Relaxed surfaces of NiTe7Pd10Bi5 (P3m1)

Miller indices refer to the conventional cell with roughly a = 4.2 Å, c = 33.6 Å. A slab's termination, or an adsorbate's site, needn't be the most stable one. Unless it was free, the lattice is the bulk crystal's, which may come from another functional.

A (0001) slab (5 Bi, 1 Ni, 10 Pd and 7 Te atoms), relaxed in r2SCAN with the first 15 atoms held:
23
Lattice="4.2078 0 0 -2.1039 3.6441 0 0 0 45.4066" pbc="T T F"
Bi 0 2.429 12.568
Pd 0 0 13.995
Te 2.104 1.215 15.41
Pd 0 0 16.849
Bi 0 2.429 18.294
Pd 0 0 19.732
Te 2.104 1.215 21.154
Pd 0 0 22.585
Bi 0 2.429 24.026
Pd 0 0 25.47
Te 2.104 1.215 26.891
Pd 0 0 28.321
Bi 0 2.429 29.766
Pd 0 0 31.204
Te 2.104 1.215 32.625
Te 0 2.429 7.252
Ni 0 0 8.368
Te 2.104 1.215 9.67
Pd 0 0 11.083
Pd 0 0 34.048
Bi 0 2.429 35.532
Pd 0 0 36.968
Te 2.104 1.215 38.138
